Relaxed structures from a DFT study of Ti on Si's site at the Si core of the Frank partial of vacancy type in SiC (P63mc)

They can include metastable forms and reference structures, such as a clean host or a free molecule. Learned potentials proposed many of the starting structures, and made any amorphous part.

The defect in the dipole's cell (C360Si359Ti, charge +2), relaxed in r2SCAN:
720
Lattice="15.9459 -19.0004 0.0069 16.0182 19.0004 0.1043 0 0 12.3107" pbc="T T T"
Si 21.261 -10.888 0.045
C 15.932 -9.076 0.033
Si 19.47 -8.438 0.048
C 21.25 -8.996 0.053
Si 24.795 -8.046 0.066
C 14.195 -6.491 0.05
C 19.479 -6.546 0.068
Si 15.98 -5.933 0.066
Si 21.232 -5.873 0.07
C 16.033 -4.059 0.099
C 21.25 -4 0.087
C 10.712 -3.708 0.066
Si 17.794 -3.441 0.102
Si 12.55 -3.337 0.099
C 17.881 -1.562 0.138
Si 16.133 -0.936 0.15
Si 21.342 -0.942 0.114
C 8.99 2.862 0.12
C 19.475 3.433 0.131
Si 21.217 4.036 0.091
Si 16.023 4.063 0.142
C 10.687 5.602 0.115
Si 7.114 5.743 0.067
C 16.007 5.933 0.118
C 21.264 5.873 0.097
Si 12.453 6.373 0.117
Si 17.761 6.583 0.108
C 7.123 7.653 0.066
C 12.465 8.252 0.096
C 17.765 8.47 0.09
Si 10.656 8.677 0.087
Si 15.987 9.083 0.09
C 10.66 10.561 0.068
C 12.697 -1.511 0.179
Si 10.984 -0.871 0.231
C 16.131 0.931 0.178
C 21.209 0.901 0.187
Si 14.387 1.551 0.199
Si 19.465 1.57 0.153
C 14.293 3.41 0.157
Si 10.732 3.743 0.152
C 11.049 0.917 0.289
Si 9.226 1.022 0.397
Si 6.356 0.233 1.224
C 4.492 -0.355 1.35
C 8 -3.316 1.408
Si 4.458 -2.302 1.422
Si 0.789 0.326 1.435
C 25.113 0.501 1.382
C 16.776 -16.753 1.478
C 18.612 -14.2 1.523
C 13.218 -14.047 1.509
Si 15.023 -13.492 1.52
Si 20.403 -13.519 1.55
C 15.033 -11.574 1.546
C 9.718 -11.115 1.524
Si 13.277 -10.83 1.541
C 7.942 -8.386 1.505
Si 11.511 -8.15 1.542
C 6.164 -5.671 1.48
Si 7.97 -5.221 1.465
C 2.627 -2.899 1.451
Si 24.233 -1.13 1.499
Si 27.138 0.56 1.528
C 6.348 2.286 1.481
Si 2.662 2.878 1.474
C 20.397 -11.588 1.575
Si 18.604 -10.998 1.564
C 18.596 -9.095 1.582
C 13.261 -8.937 1.558
C 23.922 -8.748 1.603
Si 16.827 -8.459 1.577
Si 22.116 -8.309 1.596
C 16.845 -6.567 1.602
C 22.117 -6.433 1.608
C 11.519 -6.268 1.558
Si 18.609 -5.94 1.61
Si 13.338 -5.834 1.591
Si 23.863 -5.714 1.603
C 18.652 -4.06 1.636
C 13.401 -3.984 1.634
C 23.844 -3.878 1.6
Si 15.183 -3.42 1.643
Si 20.399 -3.411 1.634
Si 9.818 -3.011 1.608
Si 25.511 -2.992 1.59
C 29.106 -2.933 1.578
C 30.884 -0.306 1.553
C 27.334 2.513 1.583
Si 29.174 3.023 1.591
Si 8.037 3.305 1.632
Si 23.875 3.747 1.601
C 8.027 5.216 1.618
C 23.914 5.608 1.606
Si 25.739 5.985 1.613
Si 9.773 6.094 1.645
Si 20.406 6.528 1.639
C 9.793 7.979 1.628
Si 7.978 8.37 1.607
C 15.121 8.424 1.633
C 20.414 8.4 1.623
Si 23.991 8.727 1.615
Si 13.326 8.94 1.631
Si 18.65 9.088 1.625
C 13.318 10.84 1.611
C 18.64 10.982 1.609
Si 11.51 11.291 1.604
Si 22.201 11.422 1.605
Si 16.856 11.637 1.607
C 11.496 13.209 1.593
C 16.84 13.558 1.589
Si 13.219 14.084 1.588
Si 18.639 14.178 1.581
Si 14.972 16.754 1.565
C 15.284 -1.553 1.688
C 20.508 -1.538 1.671
Si 13.552 -0.917 1.717
Si 18.733 -0.942 1.679
C 13.575 0.926 1.75
C 18.708 0.933 1.722
Si 16.949 1.569 1.717
Si 21.815 1.632 1.687
C 11.68 3.32 1.703
C 16.895 3.442 1.685
C 22.045 3.39 1.651
Si 13.407 3.99 1.692
Si 18.627 4.077 1.67
C 13.37 5.841 1.66
C 18.637 5.941 1.652
Si 15.12 6.54 1.654
C 9.954 -1.18 1.799
Si 11.831 1.505 1.804
C 8.768 -0.069 2.044
C 7.285 -0.558 2.61
Si 7.182 -2.507 2.901
Si 3.567 0.307 2.922
C 14.03 -16.693 3.018
Si 15.871 -16.097 3.022
Si 8.845 -7.847 3.044
C 8.832 -5.949 3.021
Si 5.313 -4.942 3.011
C 5.346 -3 2.971
C 1.716 -0.323 2.962
C 3.583 2.238 3.004
Si 5.403 2.908 3.029
C 15.906 -14.174 3.053
Si 17.709 -13.556 3.066
Si 12.362 -13.318 3.053
C 17.711 -11.637 3.095
C 12.367 -11.401 3.074
Si 15.937 -10.972 3.089
Si 21.261 -10.887 3.122
Si 10.628 -10.575 3.064
C 15.933 -9.075 3.109
C 21.25 -8.995 3.13
C 10.595 -8.684 3.073
Si 14.175 -8.37 3.102
Si 19.472 -8.435 3.126
Si 24.795 -8.047 3.142
C 14.196 -6.491 3.127
C 19.484 -6.541 3.146
C 24.797 -6.168 3.14
Si 15.981 -5.932 3.143
Si 10.661 -5.572 3.096
Si 26.524 -5.285 3.137
C 10.711 -3.708 3.143
Si 23.011 -3.319 3.145
C 26.495 -3.341 3.13
Si 28.164 -2.338 3.114
C 23.223 -1.353 3.139
C 28.04 -0.27 3.067
Si 29.966 0.36 3.087
Si 26.494 3.269 3.137
C 5.379 4.871 3.081
Si 7.114 5.744 3.144
C 7.123 7.653 3.143
C 10.66 10.562 3.145
C 21.303 10.852 3.146
C 15.972 10.984 3.149
Si 14.173 11.551 3.146
Si 19.537 11.593 3.144
C 14.146 13.494 3.129
C 19.528 13.511 3.124
Si 15.929 14.189 3.124
C 15.901 16.119 3.105
Si 17.729 16.753 3.091
Si 21.239 -5.867 3.15
C 16.035 -4.059 3.176
C 21.268 -3.983 3.167
Si 17.796 -3.44 3.18
Si 12.549 -3.338 3.177
C 17.884 -1.561 3.214
Si 16.135 -0.938 3.227
Si 21.389 -0.938 3.204
Ti 24.221 1.007 3.161
C 8.989 2.862 3.197
C 24.616 3.013 3.15
C 14.296 3.41 3.234
C 19.49 3.437 3.218
Si 10.732 3.743 3.229
Si 21.232 4.03 3.233
Si 16.027 4.063 3.222
C 26.57 5.206 3.15
C 10.687 5.603 3.192
C 16.009 5.933 3.196
C 21.272 5.867 3.181
Si 23.076 6.332 3.151
Si 12.453 6.374 3.194
Si 17.763 6.582 3.189
C 23.074 8.203 3.152
C 12.465 8.253 3.174
C 17.766 8.469 3.168
Si 10.656 8.677 3.165
Si 21.32 8.966 3.158
Si 15.987 9.083 3.168
C 12.696 -1.512 3.257
Si 10.983 -0.872 3.308
C 16.138 0.93 3.258
C 21.419 0.924 3.294
Si 14.392 1.551 3.278
Si 19.526 1.591 3.256
C 11.048 0.917 3.367
Si 9.225 1.022 3.474
Si 6.355 0.233 4.302
C 4.492 -0.355 4.427
Si 7.97 -5.22 4.542
C 7.999 -3.316 4.485
C 2.627 -2.898 4.528
Si 4.458 -2.302 4.5
Si 0.793 0.326 4.511
C 16.778 -16.752 4.554
C 18.613 -14.2 4.6
C 13.223 -14.043 4.587
Si 15.026 -13.489 4.596
Si 20.403 -13.519 4.627
C 15.034 -11.572 4.622
C 9.724 -11.106 4.602
Si 18.604 -10.997 4.64
Si 13.277 -10.829 4.616
C 13.261 -8.937 4.633
C 7.942 -8.385 4.582
Si 11.51 -8.15 4.618
C 11.519 -6.268 4.634
C 6.164 -5.67 4.557
C 30.891 -0.305 4.629
C 25.39 0.358 4.631
Si 27.268 0.52 4.624
C 6.348 2.286 4.558
Si 2.663 2.879 4.551
Si 14.977 16.755 4.643
C 20.397 -11.588 4.652
C 18.596 -9.095 4.658
C 23.922 -8.747 4.68
Si 16.828 -8.458 4.654
Si 22.115 -8.31 4.674
C 16.846 -6.566 4.679
C 22.117 -6.435 4.686
Si 18.611 -5.938 4.688
Si 13.338 -5.834 4.668
Si 23.865 -5.722 4.681
C 18.656 -4.058 4.711
C 13.401 -3.984 4.711
C 23.849 -3.889 4.683
Si 15.183 -3.42 4.72
Si 20.404 -3.404 4.713
Si 9.818 -3.011 4.686
Si 25.528 -3.026 4.682
C 29.111 -2.934 4.656
C 20.519 -1.529 4.738
Si 24.277 -1.169 4.723
C 27.361 2.507 4.667
Si 29.189 3.027 4.668
Si 8.037 3.305 4.71
Si 23.866 3.803 4.68
C 8.026 5.216 4.696
C 23.922 5.645 4.688
C 13.37 5.841 4.737
C 18.639 5.939 4.73
Si 25.745 5.998 4.69
Si 9.773 6.094 4.723
Si 15.12 6.54 4.732
Si 20.408 6.526 4.724
C 9.794 7.979 4.706
Si 7.978 8.37 4.684
C 15.121 8.424 4.711
C 20.415 8.4 4.701
Si 23.992 8.728 4.692
Si 13.326 8.94 4.709
Si 18.651 9.087 4.703
C 13.318 10.841 4.688
C 18.64 10.982 4.686
Si 11.51 11.291 4.683
Si 22.201 11.423 4.683
Si 16.856 11.638 4.684
C 11.496 13.211 4.671
C 16.84 13.559 4.666
Si 13.22 14.084 4.666
Si 18.638 14.178 4.659
C 15.284 -1.554 4.763
Si 13.552 -0.917 4.793
Si 18.746 -0.944 4.751
C 13.575 0.925 4.824
C 18.749 0.929 4.791
Si 16.973 1.569 4.786
C 11.681 3.32 4.779
C 16.9 3.441 4.762
C 22.072 3.385 4.769
Si 13.408 3.99 4.768
Si 18.633 4.072 4.765
C 9.953 -1.18 4.876
Si 11.831 1.505 4.88
Si 22.17 1.564 4.926
C 8.767 -0.069 5.122
C 7.284 -0.558 5.688
C 5.346 -2.999 6.049
Si 7.182 -2.507 5.979
C 1.717 -0.322 6.041
Si 3.567 0.308 6
Si 24.599 1.269 6.026
C 14.041 -16.692 6.097
Si 15.876 -16.095 6.101
C 15.909 -14.172 6.13
Si 17.71 -13.555 6.143
Si 12.379 -13.3 6.131
Si 10.633 -10.568 6.143
Si 8.845 -7.845 6.121
C 8.832 -5.948 6.099
Si 5.313 -4.941 6.088
C 3.584 2.239 6.082
Si 5.403 2.908 6.106
C 17.713 -11.636 6.172
C 12.375 -11.389 6.153
Si 15.938 -10.97 6.166
Si 21.261 -10.888 6.2
C 15.933 -9.074 6.186
C 21.25 -8.996 6.207
C 10.596 -8.679 6.151
Si 14.175 -8.369 6.179
Si 19.47 -8.437 6.204
Si 24.796 -8.048 6.221
C 14.196 -6.49 6.204
C 19.481 -6.545 6.224
C 24.8 -6.171 6.219
Si 15.981 -5.932 6.22
Si 21.234 -5.871 6.229
Si 10.661 -5.572 6.173
Si 26.528 -5.285 6.223
C 21.256 -3.996 6.245
C 10.711 -3.708 6.221
Si 22.994 -3.333 6.23
C 26.507 -3.348 6.221
Si 28.178 -2.342 6.198
C 23.166 -1.425 6.222
C 28.102 -0.276 6.167
Si 29.986 0.356 6.179
C 24.684 3.086 6.209
Si 26.556 3.326 6.215
C 5.38 4.872 6.159
C 26.591 5.241 6.226
Si 7.114 5.744 6.222
Si 23.069 6.343 6.231
C 7.124 7.653 6.221
C 23.073 8.211 6.231
C 17.766 8.47 6.245
Si 10.656 8.677 6.243
Si 21.318 8.969 6.237
Si 15.987 9.083 6.245
C 10.661 10.561 6.224
C 21.302 10.854 6.224
C 15.972 10.984 6.227
Si 14.173 11.551 6.224
Si 19.536 11.595 6.222
C 14.146 13.494 6.208
C 19.527 13.512 6.202
Si 15.929 14.19 6.203
C 15.903 16.119 6.184
Si 17.73 16.753 6.17
C 16.035 -4.059 6.252
Si 17.796 -3.439 6.256
Si 12.549 -3.338 6.254
C 17.887 -1.561 6.284
C 12.696 -1.512 6.333
Si 16.138 -0.938 6.3
Si 21.375 -0.918 6.296
C 16.146 0.93 6.324
Si 14.397 1.551 6.348
C 8.989 2.862 6.274
C 14.296 3.409 6.31
C 19.49 3.43 6.302
Si 10.732 3.743 6.306
Si 21.235 4.017 6.309
Si 16.027 4.061 6.3
C 10.687 5.602 6.269
C 16.009 5.932 6.272
C 21.27 5.866 6.264
Si 12.453 6.373 6.271
Si 17.763 6.582 6.267
C 12.466 8.252 6.251
Si 10.982 -0.872 6.385
C 11.047 0.916 6.443
C 21.32 0.92 6.417
Si 19.561 1.567 6.356
Si 9.225 1.022 6.551
Si 6.355 0.233 7.38
C 4.491 -0.354 7.506
C 16.781 -16.751 7.634
C 6.164 -5.669 7.635
Si 7.97 -5.22 7.62
C 8 -3.315 7.563
C 2.627 -2.898 7.607
Si 4.458 -2.302 7.578
Si 0.796 0.326 7.594
C 25.282 0.447 7.586
C 6.348 2.286 7.636
Si 2.664 2.879 7.63
C 18.614 -14.199 7.679
C 13.229 -14.039 7.665
Si 15.03 -13.487 7.674
Si 20.403 -13.519 7.705
C 15.037 -11.57 7.7
C 20.397 -11.588 7.73
C 9.726 -11.097 7.679
Si 18.604 -10.998 7.718
Si 13.282 -10.823 7.695
C 18.595 -9.096 7.736
C 13.262 -8.932 7.711
Si 16.826 -8.459 7.732
C 7.943 -8.382 7.661
Si 11.511 -8.147 7.696
C 11.519 -6.266 7.712
Si 13.338 -5.834 7.745
C 29.115 -2.937 7.739
Si 24.241 -1.118 7.735
C 30.903 -0.306 7.716
Si 27.221 0.526 7.68
C 27.367 2.518 7.741
Si 29.194 3.029 7.746
C 16.839 13.559 7.745
Si 13.221 14.083 7.746
Si 18.638 14.179 7.737
Si 14.979 16.755 7.724
C 23.922 -8.749 7.758
Si 22.116 -8.311 7.751
C 16.843 -6.568 7.756
C 22.117 -6.438 7.763
Si 18.608 -5.94 7.765
Si 23.866 -5.722 7.761
C 18.649 -4.062 7.789
C 13.401 -3.984 7.788
C 23.85 -3.897 7.761
Si 15.183 -3.42 7.796
Si 20.395 -3.408 7.79
Si 9.819 -3.011 7.763
Si 25.507 -2.991 7.759
C 15.284 -1.554 7.837
C 20.497 -1.54 7.819
Si 18.734 -0.938 7.83
Si 8.037 3.305 7.787
C 16.893 3.441 7.84
C 22.087 3.368 7.839
Si 23.872 3.815 7.762
Si 13.406 3.99 7.844
Si 18.63 4.068 7.836
C 8.026 5.216 7.774
C 23.927 5.653 7.758
C 13.37 5.84 7.814
C 18.636 5.939 7.807
Si 25.75 6.01 7.77
Si 9.773 6.093 7.801
Si 15.119 6.54 7.808
Si 20.405 6.527 7.798
C 9.794 7.978 7.784
Si 7.979 8.369 7.762
C 15.121 8.424 7.788
C 20.413 8.402 7.778
Si 23.992 8.733 7.77
Si 13.326 8.939 7.786
Si 18.65 9.089 7.78
C 13.318 10.84 7.766
C 18.639 10.983 7.764
Si 11.51 11.29 7.762
Si 22.201 11.424 7.76
Si 16.855 11.638 7.762
C 11.498 13.207 7.753
Si 13.552 -0.917 7.868
C 13.576 0.925 7.896
C 18.709 0.929 7.87
Si 16.962 1.567 7.864
C 11.68 3.32 7.856
C 9.954 -1.18 7.954
Si 11.831 1.505 7.955
Si 22.18 1.527 8.018
C 8.768 -0.069 8.199
C 7.285 -0.557 8.766
Si 24.478 1.284 9.039
C 5.346 -2.999 9.127
Si 7.182 -2.507 9.057
C 1.717 -0.323 9.122
Si 3.567 0.308 9.08
C 14.038 -16.692 9.176
Si 15.874 -16.096 9.179
C 15.908 -14.172 9.209
Si 17.71 -13.556 9.221
Si 12.38 -13.295 9.208
C 12.378 -11.385 9.23
Si 15.939 -10.97 9.245
Si 10.635 -10.566 9.221
C 10.597 -8.677 9.23
Si 8.845 -7.845 9.2
C 8.832 -5.947 9.177
Si 5.313 -4.941 9.166
C 28.066 -0.273 9.231
C 3.584 2.239 9.16
Si 5.403 2.908 9.185
C 5.379 4.871 9.237
Si 17.729 16.753 9.249
C 17.713 -11.637 9.25
Si 21.261 -10.888 9.278
C 15.932 -9.075 9.265
C 21.25 -8.997 9.285
Si 14.175 -8.368 9.258
Si 19.47 -8.438 9.281
Si 24.797 -8.049 9.299
C 14.194 -6.49 9.282
C 19.479 -6.547 9.301
C 24.8 -6.175 9.298
Si 15.979 -5.933 9.298
Si 21.233 -5.872 9.304
Si 10.661 -5.571 9.252
Si 26.524 -5.28 9.297
C 16.031 -4.06 9.33
C 21.253 -4.001 9.32
C 10.712 -3.708 9.299
Si 17.791 -3.442 9.332
Si 12.551 -3.337 9.332
Si 22.99 -3.326 9.296
C 26.497 -3.344 9.294
Si 28.165 -2.339 9.273
C 23.154 -1.422 9.278
Si 29.969 0.357 9.251
C 24.692 3.1 9.274
Si 26.545 3.33 9.287
C 26.596 5.248 9.302
C 10.687 5.602 9.347
Si 7.114 5.743 9.3
C 16.006 5.933 9.35
C 21.268 5.864 9.336
Si 23.068 6.344 9.304
Si 12.454 6.373 9.349
Si 17.76 6.583 9.341
C 7.123 7.653 9.299
C 23.072 8.212 9.307
C 12.466 8.251 9.329
C 17.765 8.471 9.322
Si 10.657 8.675 9.32
Si 21.318 8.971 9.313
Si 15.987 9.083 9.323
C 10.661 10.559 9.302
C 21.302 10.855 9.301
C 15.972 10.985 9.305
Si 14.173 11.551 9.302
Si 19.536 11.595 9.299
C 14.147 13.494 9.287
C 19.527 13.512 9.279
Si 15.929 14.19 9.282
C 15.903 16.119 9.265
C 17.874 -1.565 9.361
C 12.698 -1.511 9.411
Si 16.131 -0.937 9.377
Si 21.358 -0.917 9.366
C 16.126 0.93 9.4
Si 14.386 1.551 9.426
Si 19.53 1.561 9.419
C 8.99 2.862 9.352
C 14.291 3.41 9.387
C 19.485 3.429 9.374
Si 10.732 3.743 9.384
Si 21.235 4.01 9.364
Si 16.021 4.062 9.373
Si 10.984 -0.872 9.463
C 11.05 0.917 9.52
C 21.264 0.916 9.493
Si 9.227 1.022 9.629
Si 6.356 0.233 10.458
C 8 -3.315 10.641
C 4.493 -0.355 10.584
C 25.254 0.455 10.607
C 16.776 -16.752 10.712
C 13.225 -14.04 10.742
C 7.942 -8.384 10.739
C 6.165 -5.669 10.713
Si 7.97 -5.22 10.698
C 2.627 -2.898 10.685
Si 4.458 -2.302 10.656
Si 0.788 0.326 10.672
Si 27.183 0.53 10.741
C 6.348 2.286 10.714
Si 2.662 2.879 10.708
C 18.612 -14.2 10.757
Si 15.027 -13.488 10.752
Si 20.403 -13.519 10.783
C 15.036 -11.571 10.779
C 20.397 -11.588 10.808
C 9.726 -11.098 10.756
Si 18.603 -10.998 10.796
Si 13.281 -10.824 10.774
C 18.595 -9.097 10.814
C 13.262 -8.933 10.791
C 23.922 -8.749 10.836
Si 16.826 -8.46 10.81
Si 22.115 -8.311 10.829
Si 11.511 -8.148 10.776
C 16.842 -6.569 10.834
C 22.116 -6.438 10.841
C 11.519 -6.267 10.792
Si 18.606 -5.942 10.842
Si 13.338 -5.834 10.824
Si 23.864 -5.72 10.835
C 23.845 -3.896 10.833
Si 9.819 -3.011 10.841
Si 25.5 -2.988 10.831
C 29.107 -2.932 10.816
Si 24.231 -1.113 10.78
C 30.882 -0.306 10.794
C 27.357 2.518 10.814
Si 29.184 3.027 10.822
Si 23.87 3.818 10.821
C 23.925 5.655 10.832
Si 25.75 6.008 10.843
Si 7.979 8.369 10.84
Si 23.992 8.729 10.848
C 13.318 10.84 10.844
C 18.639 10.983 10.841
Si 11.51 11.291 10.838
Si 22.201 11.423 10.838
Si 16.855 11.638 10.84
C 11.496 13.209 10.828
C 16.84 13.559 10.823
Si 13.218 14.085 10.823
Si 18.639 14.178 10.815
Si 14.972 16.755 10.802
C 18.644 -4.065 10.867
C 13.401 -3.984 10.867
Si 15.183 -3.42 10.875
Si 20.39 -3.414 10.862
C 15.285 -1.553 10.919
C 20.481 -1.55 10.891
Si 13.553 -0.917 10.948
Si 18.721 -0.944 10.902
C 18.672 0.924 10.935
Si 16.936 1.568 10.938
Si 8.037 3.305 10.865
C 11.679 3.32 10.935
C 16.886 3.442 10.915
C 22.079 3.375 10.902
Si 13.406 3.99 10.923
Si 18.62 4.073 10.899
C 8.027 5.216 10.852
C 13.37 5.841 10.893
C 18.634 5.942 10.882
Si 9.774 6.093 10.879
Si 15.119 6.54 10.886
Si 20.403 6.531 10.866
C 9.794 7.978 10.862
C 15.121 8.424 10.866
C 20.413 8.404 10.854
Si 13.326 8.939 10.864
Si 18.65 9.089 10.857
C 9.955 -1.18 11.032
C 13.575 0.926 10.979
Si 11.831 1.505 11.035
Si 22.161 1.533 11.039
C 8.769 -0.069 11.277
C 7.286 -0.558 11.843
Si 7.182 -2.507 12.135
Si 24.452 1.281 12.057
Si 5.313 -4.942 12.244
C 5.347 -3 12.205
C 1.715 -0.323 12.197
Si 3.566 0.307 12.156
C 3.583 2.238 12.237
C 14.026 -16.693 12.254
Si 15.868 -16.097 12.257
C 15.905 -14.174 12.287
Si 17.708 -13.557 12.3
Si 12.373 -13.301 12.285
C 17.711 -11.637 12.329
C 12.375 -11.39 12.307
Si 15.937 -10.972 12.324
Si 10.631 -10.573 12.3
C 10.596 -8.682 12.309
Si 14.175 -8.37 12.337
Si 8.845 -7.847 12.278
C 8.832 -5.949 12.255
Si 10.661 -5.572 12.33
Si 28.153 -2.337 12.349
C 23.134 -1.426 12.336
C 28.011 -0.269 12.315
Si 29.95 0.36 12.332
Si 5.403 2.908 12.262
C 24.678 3.086 12.336
C 5.379 4.871 12.315
C 15.901 16.119 12.34
Si 17.728 16.753 12.326
C 24.797 -6.169 12.376
Si 26.522 -5.282 12.371
Si 22.984 -3.329 12.362
C 26.493 -3.348 12.365
Si 26.532 3.323 12.356
C 26.589 5.239 12.378
Si 23.071 6.331 12.383
C 23.074 8.203 12.387
Si 21.319 8.966 12.391
C 21.303 10.852 12.379
C 15.972 10.984 12.383
Si 14.173 11.551 12.379
Si 19.537 11.594 12.377
C 14.146 13.494 12.363
C 19.528 13.511 12.357
Si 15.929 14.189 12.358
